Relaxed structures from a DFT study of the ligand transfer F* + BCl3 → Cl* + BFCl2, which hands Cl to a top Zr atom (originally bonded to 6 F) on β-ZrF4(-111)

They can include metastable forms and reference structures, such as a clean host or a free molecule. Learned potentials proposed many of the starting structures, and made any amorphous part.

A slab (108 F and 27 Zr atoms), relaxed in r2SCAN+rVV10 with the first 40 atoms held:
135
Lattice="12.5928 0 0 -5.6259 14.2797 0 0 0 27.5" pbc="T T F"
F 6.562 5.092 6
F 6.148 13.282 6.017
F -0.37 8.184 6.238
F 1.135 10.67 6.421
F 6.27 8.835 6.526
F -0.159 4.394 6.559
F 0.443 13.901 6.705
F 3.51 0.959 6.776
F 0.489 1.557 6.794
F 4.364 11.042 6.801
F -3.847 11.376 6.829
F 8.179 2.036 6.931
F 2.119 6.652 6.933
F -2.265 6.295 7.135
F 5.268 2.695 7.272
Zr 12.093 0.12 7.498
Zr 0.02 9.569 7.461
F -1.667 10.677 7.642
F 10.385 1.208 7.726
Zr 5.885 4.556 7.659
F 4.163 5.598 7.713
Zr 5.387 9.849 7.846
Zr 4.942 0.502 7.925
Zr -1.109 5.087 8.024
F 9.955 3.728 8.215
F 3.912 8.376 8.154
F -2.123 13.208 8.306
F -4.617 13.315 8.34
F 6.993 10.913 8.529
F 7.528 3.866 8.616
F 1.436 8.527 8.563
Zr -3.421 11.593 8.655
F 5.202 13.104 8.728
Zr 8.681 2.07 8.759
F 0.542 6.084 8.799
Zr 2.582 6.747 8.757
F -1.248 8.412 8.835
F 6.688 1.378 8.873
F 6.454 6.139 8.859
F 0.396 10.797 9.154
F 6.278 8.592 9.333
F -0.282 3.621 9.374
F -3.405 9.604 9.399
F 8.811 0.096 9.461
F -0.173 0.949 9.477
F 4.4 10.833 9.534
F 0.054 13.414 9.462
F 4.045 1.561 9.574
F 5.014 3.986 9.57
F 2.644 4.789 9.677
F -1.961 6.072 9.757
F 4.332 6.815 10.072
F 8.294 7.266 10.135
F 10.353 2.159 10.176
F -1.764 11.546 10.172
F 2.149 12.142 10.178
F 1.729 2.493 10.367
Zr -2.416 7.991 10.416
Zr 4.075 12.693 10.382
F -4.273 12.042 10.612
Zr 6.247 7.14 10.719
F 7.937 2.639 10.807
Zr 3.615 3.169 10.765
F 1.872 7.262 10.808
Zr 0.133 11.921 10.833
Zr -0.318 2.31 10.958
F -0.482 7.876 11.144
F 5.957 12.771 11.115
F 6.801 5.166 11.226
F 0.792 9.946 11.436
F 5.645 8.986 11.598
F 5.588 2.811 11.655
F -0.85 4.26 11.723
F -2.519 9.366 11.829
F -0.489 13.799 11.844
F 0.298 0.483 11.874
F 3.739 14.077 11.893
F 4.014 11.328 11.99
F 9.23 4.308 12.129
F 3.509 4.622 12.144
F -2.542 6.711 12.133
F 3.451 1.717 12.199
F 3.121 8.945 12.189
F -3.102 13.621 12.312
F 5.049 6.666 12.42
F 7.464 7.397 12.406
F 10.875 1.942 12.518
Zr 7.285 3.626 12.488
Zr 1.076 8.191 12.489
F -1.004 11.436 12.528
F 1.444 12.139 12.488
Zr 7.557 12.768 12.515
F 0.911 2.787 12.64
F 6.296 11.142 13.109
F -3.756 11.182 13.084
F -0.122 6.521 13.193
Zr -1.76 5.156 13.327
Zr 4.732 9.733 13.264
F 8.163 2.01 13.41
F 2.333 6.722 13.388
Zr 4.106 0.044 13.524
F -0.713 8.902 13.554
F 5.582 13.562 13.583
F 5.545 4.235 13.658
F 7.787 5.186 13.84
Zr 9.91 0.723 13.874
F 1.597 9.681 13.934
Zr 4.067 5.738 14.039
Zr -2.102 10.398 14.002
F 9.122 8.755 14.102
F 5.1 1.519 14.226
F 6.465 8.899 14.224
F -4.713 13.262 14.316
F 2.897 13.495 14.271
F 10.109 3.702 14.384
F 2.739 4.017 14.407
F -0.093 4.356 14.438
F 4.105 8.183 14.351
F 0.265 13.394 14.356
F 2.486 1.142 14.52
Zr 7.79 7.24 14.505
F 3.648 10.97 14.487
F -2.128 12.647 14.481
F 9.801 6.373 14.638
Zr 1.598 11.785 14.551
F -0.493 1.562 14.668
Zr 1.145 2.696 14.737
F 5.901 6.441 14.842
F -0.236 10.979 14.949
F 9.685 1.112 15.69
F 3.581 5.936 15.84
F -2.585 10.374 15.817
F 7.902 7.469 16.359
F 1.906 11.968 16.392
F 1.22 2.902 16.602

A slab (1 B, 3 Cl, 108 F and 27 Zr atoms), relaxed in r2SCAN+rVV10 with the first 40 atoms held:
139
Lattice="12.5928 0 0 -5.6259 14.2797 0 0 0 27.5" pbc="T T F"
F 6.562 5.092 6
F 6.148 13.282 6.017
F -0.37 8.184 6.238
F 1.135 10.67 6.421
F 6.27 8.835 6.526
F -0.159 4.394 6.559
F 0.443 13.901 6.705
F 3.51 0.959 6.776
F 0.489 1.557 6.794
F 4.364 11.042 6.801
F -3.847 11.376 6.829
F 8.179 2.036 6.931
F 2.119 6.652 6.933
F -2.265 6.295 7.135
F 5.268 2.695 7.272
Zr 12.093 0.12 7.498
Zr 0.02 9.569 7.461
F -1.667 10.677 7.642
F 10.385 1.208 7.726
Zr 5.885 4.556 7.659
F 4.163 5.598 7.713
Zr 5.387 9.849 7.846
Zr 4.942 0.502 7.925
Zr -1.109 5.087 8.024
F 9.955 3.728 8.215
F 3.912 8.376 8.154
F -2.123 13.208 8.306
F -4.617 13.315 8.34
F 6.993 10.913 8.529
F 7.528 3.866 8.616
F 1.436 8.527 8.563
Zr -3.421 11.593 8.655
F 5.202 13.104 8.728
Zr 8.681 2.07 8.759
F 0.542 6.084 8.799
Zr 2.582 6.747 8.757
F -1.248 8.412 8.835
F 6.688 1.378 8.873
F 6.454 6.139 8.859
F 0.396 10.797 9.154
F 6.281 8.592 9.332
F -0.284 3.623 9.378
F -3.406 9.603 9.399
F 8.81 0.095 9.459
F -0.174 0.953 9.476
F 4.399 10.832 9.534
F 0.054 13.412 9.46
F 4.046 1.562 9.574
F 5.014 3.989 9.569
F 2.643 4.789 9.674
F -1.961 6.07 9.757
F 4.332 6.815 10.074
F 8.296 7.259 10.127
F 10.352 2.157 10.184
F -1.764 11.545 10.172
F 2.148 12.141 10.178
F 1.729 2.495 10.367
Zr -2.418 7.989 10.415
Zr 4.074 12.693 10.379
F -4.272 12.046 10.611
Zr 6.25 7.139 10.719
F 7.931 2.644 10.803
Zr 3.615 3.172 10.766
F 1.869 7.264 10.805
Zr 0.132 11.919 10.832
Zr -0.317 2.312 10.962
F -0.486 7.867 11.146
F 5.957 12.773 11.111
F 6.81 5.165 11.226
F 0.782 9.943 11.435
F 5.631 8.989 11.59
F 5.588 2.814 11.654
F -0.846 4.259 11.729
F -2.52 9.364 11.828
F -0.488 13.798 11.839
F 0.305 0.483 11.869
F 3.736 14.07 11.89
F 4.013 11.332 11.99
F 9.238 4.286 12.135
F 3.513 4.628 12.138
F -2.549 6.703 12.132
F 3.454 1.72 12.202
F 3.112 8.954 12.187
F -3.095 13.625 12.311
F 5.058 6.667 12.422
F 7.466 7.432 12.396
F 10.886 1.939 12.532
Zr 7.284 3.622 12.493
Zr 1.071 8.188 12.487
F -1.005 11.438 12.529
F 1.446 12.13 12.487
Zr 7.558 12.771 12.512
F 0.92 2.786 12.643
F 6.298 11.144 13.105
F -3.755 11.186 13.083
F -0.13 6.52 13.201
Zr -1.766 5.153 13.332
Zr 4.73 9.736 13.257
F 8.175 1.986 13.382
F 2.33 6.723 13.374
Zr 4.111 0.046 13.519
F -0.717 8.903 13.554
F 5.585 13.562 13.573
F 5.542 4.244 13.65
F 7.786 5.227 13.789
Zr 9.902 0.712 13.869
F 1.592 9.679 13.938
Zr 4.068 5.749 14.043
Zr -2.103 10.4 14.002
F 9.12 8.762 14.104
F 5.154 1.519 14.185
F 6.461 8.907 14.225
F 4.104 8.181 14.337
F -4.708 13.275 14.31
F 0.262 13.385 14.341
F 2.89 13.489 14.271
F 10.094 3.71 14.402
F 2.738 4.037 14.397
F -0.099 4.347 14.436
F 2.52 1.155 14.533
Zr 7.784 7.249 14.5
F 3.644 10.968 14.487
Zr 1.595 11.777 14.549
F -2.128 12.654 14.479
F 9.797 6.376 14.64
F -0.463 1.559 14.678
Zr 1.158 2.701 14.739
F 5.899 6.442 14.855
F -0.24 10.978 14.953
F 9.724 1.071 15.696
F 3.539 5.988 15.827
F -2.592 10.385 15.816
Cl 7.397 3.323 16.266
F 7.908 7.466 16.356
F 1.897 11.964 16.393
F 1.228 2.942 16.603
B 6.073 2.316 16.811
Cl 4.495 3.019 17.024
Cl 6.364 0.65 17.189

A slab (1 B, 3 Cl, 108 F and 27 Zr atoms), relaxed in r2SCAN+rVV10 with the first 40 atoms held:
139
Lattice="12.5928 0 0 -5.6259 14.2797 0 0 0 27.5" pbc="T T F"
F 6.562 5.092 6
F 6.148 13.282 6.017
F -0.37 8.184 6.238
F 1.135 10.67 6.421
F 6.27 8.835 6.526
F -0.159 4.394 6.559
F 0.443 13.901 6.705
F 3.51 0.959 6.776
F 0.489 1.557 6.794
F 4.364 11.042 6.801
F -3.847 11.376 6.829
F 8.179 2.036 6.931
F 2.119 6.652 6.933
F -2.265 6.295 7.135
F 5.268 2.695 7.272
Zr 12.093 0.12 7.498
Zr 0.02 9.569 7.461
F -1.667 10.677 7.642
F 10.385 1.208 7.726
Zr 5.885 4.556 7.659
F 4.163 5.598 7.713
Zr 5.387 9.849 7.846
Zr 4.942 0.502 7.925
Zr -1.109 5.087 8.024
F 9.955 3.728 8.215
F 3.912 8.376 8.154
F -2.123 13.208 8.306
F -4.617 13.315 8.34
F 6.993 10.913 8.529
F 7.528 3.866 8.616
F 1.436 8.527 8.563
Zr -3.421 11.593 8.655
F 5.202 13.104 8.728
Zr 8.681 2.07 8.759
F 0.542 6.084 8.799
Zr 2.582 6.747 8.757
F -1.248 8.412 8.835
F 6.688 1.378 8.873
F 6.454 6.139 8.859
F 0.396 10.797 9.154
F 6.278 8.593 9.333
F -0.284 3.621 9.376
F -3.407 9.604 9.396
F 8.81 0.095 9.46
F -0.171 0.951 9.476
F 4.396 10.833 9.533
F 0.052 13.415 9.464
F 4.044 1.562 9.574
F 5.014 3.987 9.571
F 2.644 4.789 9.677
F -1.963 6.071 9.752
F 4.333 6.815 10.074
F 8.293 7.266 10.133
F 10.353 2.155 10.179
F -1.766 11.546 10.172
F 2.146 12.142 10.18
F 1.728 2.495 10.369
Zr -2.416 7.99 10.414
Zr 4.072 12.692 10.379
F -4.276 12.043 10.611
Zr 6.249 7.139 10.721
F 7.937 2.643 10.807
Zr 3.615 3.17 10.767
F 1.871 7.261 10.807
Zr 0.13 11.92 10.834
Zr -0.319 2.31 10.96
F -0.48 7.872 11.142
F 5.953 12.77 11.114
F 6.809 5.165 11.221
F 0.789 9.946 11.436
F 5.634 8.983 11.595
F 5.586 2.813 11.657
F -0.845 4.262 11.725
F -2.515 9.368 11.822
F -0.491 13.797 11.847
F 0.291 0.48 11.872
F 3.734 14.078 11.891
F 4.009 11.329 11.99
F 9.24 4.297 12.145
F 3.506 4.622 12.146
F -2.538 6.704 12.118
F 3.452 1.716 12.201
F 3.115 8.946 12.187
F -3.106 13.623 12.313
F 5.058 6.656 12.423
F 7.465 7.409 12.408
F 10.873 1.947 12.525
Zr 7.282 3.628 12.49
Zr 1.073 8.191 12.486
F -1.006 11.435 12.53
F 1.441 12.136 12.49
Zr 7.554 12.767 12.514
F 0.91 2.776 12.643
F 6.291 11.141 13.104
F -3.758 11.184 13.081
F -0.128 6.527 13.201
Zr -1.756 5.16 13.328
Zr 4.727 9.73 13.262
F 8.162 2.013 13.411
F 2.326 6.715 13.383
Zr 4.102 0.042 13.526
F -0.717 8.903 13.552
F 5.579 13.561 13.582
F 5.536 4.234 13.664
F 7.771 5.19 13.821
Zr 9.901 0.717 13.864
F 1.594 9.677 13.936
Zr 4.064 5.742 14.042
Zr -2.107 10.394 14.002
F 9.106 8.767 14.084
F 5.098 1.515 14.231
F 6.449 8.903 14.218
F 4.101 8.163 14.338
F -4.717 13.261 14.316
F 2.894 13.488 14.267
F 10.124 3.715 14.408
F 2.739 4.016 14.411
F -0.08 4.356 14.424
F 0.262 13.391 14.358
F 2.485 1.14 14.525
Zr 7.782 7.245 14.511
F 3.646 10.962 14.491
F -2.133 12.643 14.484
F 9.776 6.392 14.602
Zr 1.593 11.78 14.553
F -0.497 1.567 14.681
Zr 1.145 2.696 14.742
F 5.901 6.437 14.862
F -0.238 10.976 14.95
F 9.663 1.116 15.678
F 3.573 5.938 15.843
F -2.575 10.35 15.821
F 7.898 7.578 16.349
F 1.906 11.969 16.392
F 1.207 2.907 16.608
Cl 8.3 4.281 17.01
Cl -1.538 5.49 17.311
B 9.962 4.147 17.532
Cl 10.519 2.703 18.304

A slab (1 B, 3 Cl, 108 F and 27 Zr atoms), relaxed in r2SCAN+rVV10 with the first 40 atoms held:
139
Lattice="12.5928 0 0 -5.6259 14.2797 0 0 0 27.5" pbc="T T F"
F 6.562 5.092 6
F 6.148 13.282 6.017
F -0.37 8.184 6.238
F 1.135 10.67 6.421
F 6.27 8.835 6.526
F -0.159 4.394 6.559
F 0.443 13.901 6.705
F 3.51 0.959 6.776
F 0.489 1.557 6.794
F 4.364 11.042 6.801
F -3.847 11.376 6.829
F 8.179 2.036 6.931
F 2.119 6.652 6.933
F -2.265 6.295 7.135
F 5.268 2.695 7.272
Zr 12.093 0.12 7.498
Zr 0.02 9.569 7.461
F -1.667 10.677 7.642
F 10.385 1.208 7.726
Zr 5.885 4.556 7.659
F 4.163 5.598 7.713
Zr 5.387 9.849 7.846
Zr 4.942 0.502 7.925
Zr -1.109 5.087 8.024
F 9.955 3.728 8.215
F 3.912 8.376 8.154
F -2.123 13.208 8.306
F -4.617 13.315 8.34
F 6.993 10.913 8.529
F 7.528 3.866 8.616
F 1.436 8.527 8.563
Zr -3.421 11.593 8.655
F 5.202 13.104 8.728
Zr 8.681 2.07 8.759
F 0.542 6.084 8.799
Zr 2.582 6.747 8.757
F -1.248 8.412 8.835
F 6.688 1.378 8.873
F 6.454 6.139 8.859
F 0.396 10.797 9.154
F 6.277 8.596 9.335
F -0.305 3.621 9.39
F -3.408 9.602 9.392
F 8.811 0.095 9.461
F -0.158 0.975 9.472
F 4.007 1.592 9.533
F 4.393 10.833 9.531
F 0.05 13.413 9.462
F 5.023 4.001 9.57
F 2.648 4.791 9.666
F -1.965 6.069 9.756
F 4.331 6.817 10.073
F 8.29 7.265 10.13
F 10.353 2.141 10.198
F -1.767 11.544 10.174
F 2.143 12.143 10.181
F 1.701 2.553 10.45
Zr -2.42 7.99 10.413
Zr 4.07 12.689 10.379
F -4.286 12.035 10.607
Zr 6.246 7.143 10.719
F 7.937 2.638 10.805
Zr 3.625 3.181 10.762
F 1.869 7.261 10.81
Zr 0.13 11.915 10.836
Zr -0.33 2.305 10.986
F -0.489 7.869 11.143
F 5.946 12.782 11.123
F 6.818 5.171 11.22
F 0.784 9.939 11.435
F 5.592 2.828 11.64
F 5.633 8.988 11.598
F -0.819 4.242 11.745
F -2.532 9.366 11.822
F -0.478 13.784 11.838
F 0.294 0.479 11.861
F 3.712 14.065 11.897
F 4.013 11.325 11.984
F 3.484 1.689 12.137
F 9.245 4.288 12.128
F 3.51 4.628 12.142
F -2.551 6.704 12.128
F 3.109 8.95 12.199
F -3.099 13.606 12.285
F 5.055 6.659 12.418
F 7.461 7.413 12.403
Zr 7.283 3.632 12.484
Zr 1.064 8.185 12.491
F -1.005 11.426 12.531
F 1.443 12.118 12.495
Zr 7.558 12.77 12.512
F 10.873 1.931 12.559
F 0.91 2.715 12.766
F -3.773 11.179 13.082
F 6.282 11.157 13.121
F -0.134 6.532 13.2
Zr -1.771 5.155 13.331
Zr 4.726 9.732 13.266
F 8.144 2.009 13.41
F 2.326 6.714 13.388
Zr 4.102 0.048 13.506
F -0.732 8.906 13.55
F 5.58 13.595 13.598
F 5.549 4.238 13.653
F 7.792 5.198 13.821
Zr 9.854 0.703 13.871
F 1.574 9.665 13.947
Zr 4.064 5.74 14.041
Zr -2.117 10.401 14.005
F 9.109 8.762 14.096
F 5.154 1.51 14.152
F 6.458 8.904 14.225
F 4.105 8.165 14.343
F -4.705 13.298 14.301
F 2.869 13.477 14.279
F 2.51 1.189 14.4
F 10.082 3.734 14.415
F 2.734 4.008 14.39
F -0.101 4.347 14.377
F 0.251 13.373 14.363
Zr 7.786 7.245 14.504
F 3.629 10.958 14.483
F -2.138 12.645 14.462
F 9.8 6.389 14.637
Zr 1.569 11.763 14.561
F -0.493 1.639 14.759
Zr 1.148 2.703 14.808
F 5.902 6.436 14.845
F -0.26 10.963 14.971
F 9.666 1.105 15.687
F 3.574 5.932 15.84
F -2.618 10.384 15.815
F 7.899 7.477 16.357
F 1.905 11.941 16.397
F 1.408 1.459 16.646
Cl 1.018 4.005 17.008
Cl 3.715 2.547 17.365
B 1.958 2.325 17.669
Cl 1.412 1.915 19.29

A slab (1 Cl, 107 F and 27 Zr atoms), relaxed in r2SCAN+rVV10 with the first 40 atoms held:
135
Lattice="12.5928 0 0 -5.6259 14.2797 0 0 0 27.5" pbc="T T F"
F 6.562 5.092 6
F 6.148 13.282 6.017
F -0.37 8.184 6.238
F 1.135 10.67 6.421
F 6.27 8.835 6.526
F -0.159 4.394 6.559
F 0.443 13.901 6.705
F 3.51 0.959 6.776
F 0.489 1.557 6.794
F 4.364 11.042 6.801
F -3.847 11.376 6.829
F 8.179 2.036 6.931
F 2.119 6.652 6.933
F -2.265 6.295 7.135
F 5.268 2.695 7.272
Zr 12.093 0.12 7.498
Zr 0.02 9.569 7.461
F -1.667 10.677 7.642
F 10.385 1.208 7.726
Zr 5.885 4.556 7.659
F 4.163 5.598 7.713
Zr 5.387 9.849 7.846
Zr 4.942 0.502 7.925
Zr -1.109 5.087 8.024
F 9.955 3.728 8.215
F 3.912 8.376 8.154
F -2.123 13.208 8.306
F -4.617 13.315 8.34
F 6.993 10.913 8.529
F 7.528 3.866 8.616
F 1.436 8.527 8.563
Zr -3.421 11.593 8.655
F 5.202 13.104 8.728
Zr 8.681 2.07 8.759
F 0.542 6.084 8.799
Zr 2.582 6.747 8.757
F -1.248 8.412 8.835
F 6.688 1.378 8.873
F 6.454 6.139 8.859
F 0.396 10.797 9.154
F 6.278 8.593 9.333
F -0.285 3.622 9.378
F -3.406 9.603 9.399
F 8.81 0.096 9.461
F -0.171 0.953 9.476
F 4.397 10.833 9.533
F 0.052 13.415 9.463
F 4.04 1.563 9.569
F 5.016 3.986 9.57
F 2.644 4.788 9.674
F -1.963 6.072 9.757
F 4.332 6.815 10.072
F 8.293 7.266 10.134
F 10.354 2.156 10.177
F -1.764 11.545 10.172
F 2.146 12.142 10.178
F 1.725 2.5 10.377
Zr -2.416 7.991 10.415
Zr 4.073 12.692 10.381
F -4.275 12.041 10.61
Zr 6.247 7.141 10.72
F 7.937 2.64 10.807
Zr 3.616 3.17 10.764
F 1.871 7.261 10.808
Zr 0.132 11.921 10.833
Zr -0.32 2.309 10.963
F -0.482 7.875 11.144
F 5.955 12.769 11.115
F 6.8 5.167 11.226
F 0.792 9.946 11.436
F 5.644 8.987 11.598
F 5.589 2.81 11.655
F -0.846 4.258 11.727
F -2.52 9.366 11.828
F -0.491 13.797 11.845
F 0.294 0.481 11.871
F 3.734 14.074 11.893
F 4.011 11.327 11.988
F 9.231 4.308 12.131
F 3.515 4.628 12.137
F -2.542 6.71 12.133
F 3.455 1.715 12.193
F 3.119 8.945 12.189
F -3.106 13.621 12.309
F 5.049 6.669 12.422
F 7.465 7.399 12.406
F 10.871 1.941 12.52
Zr 7.285 3.627 12.488
Zr 1.074 8.191 12.489
F -1.004 11.434 12.528
F 1.443 12.139 12.488
Zr 7.555 12.767 12.514
F 0.911 2.777 12.655
F 6.293 11.142 13.111
F -3.758 11.179 13.082
F -0.123 6.521 13.194
Zr -1.761 5.157 13.328
Zr 4.729 9.733 13.264
F 8.159 2.011 13.412
F 2.332 6.721 13.387
Zr 4.101 0.045 13.523
F -0.715 8.902 13.554
F 5.579 13.563 13.583
F 5.543 4.234 13.657
F 7.785 5.187 13.839
Zr 9.904 0.72 13.873
F 1.594 9.682 13.935
Zr 4.065 5.736 14.036
Zr -2.104 10.397 14.002
F 9.118 8.755 14.101
F 5.091 1.518 14.232
F 6.464 8.899 14.224
F -4.716 13.257 14.316
F 2.892 13.497 14.273
F 10.11 3.705 14.386
F 2.732 4.015 14.386
F -0.09 4.355 14.434
F 4.102 8.185 14.353
F 0.261 13.393 14.356
F 2.474 1.146 14.503
Zr 7.787 7.241 14.505
F 3.645 10.972 14.486
F -2.132 12.646 14.479
F 9.799 6.375 14.638
Zr 1.593 11.784 14.552
F -0.485 1.566 14.664
Zr 1.144 2.701 14.748
F 5.898 6.44 14.843
F -0.24 10.979 14.951
F 9.692 1.113 15.689
F 3.575 5.925 15.837
F -2.588 10.374 15.817
F 7.901 7.471 16.359
F 1.905 11.965 16.392
Cl 1.265 2.932 17.063
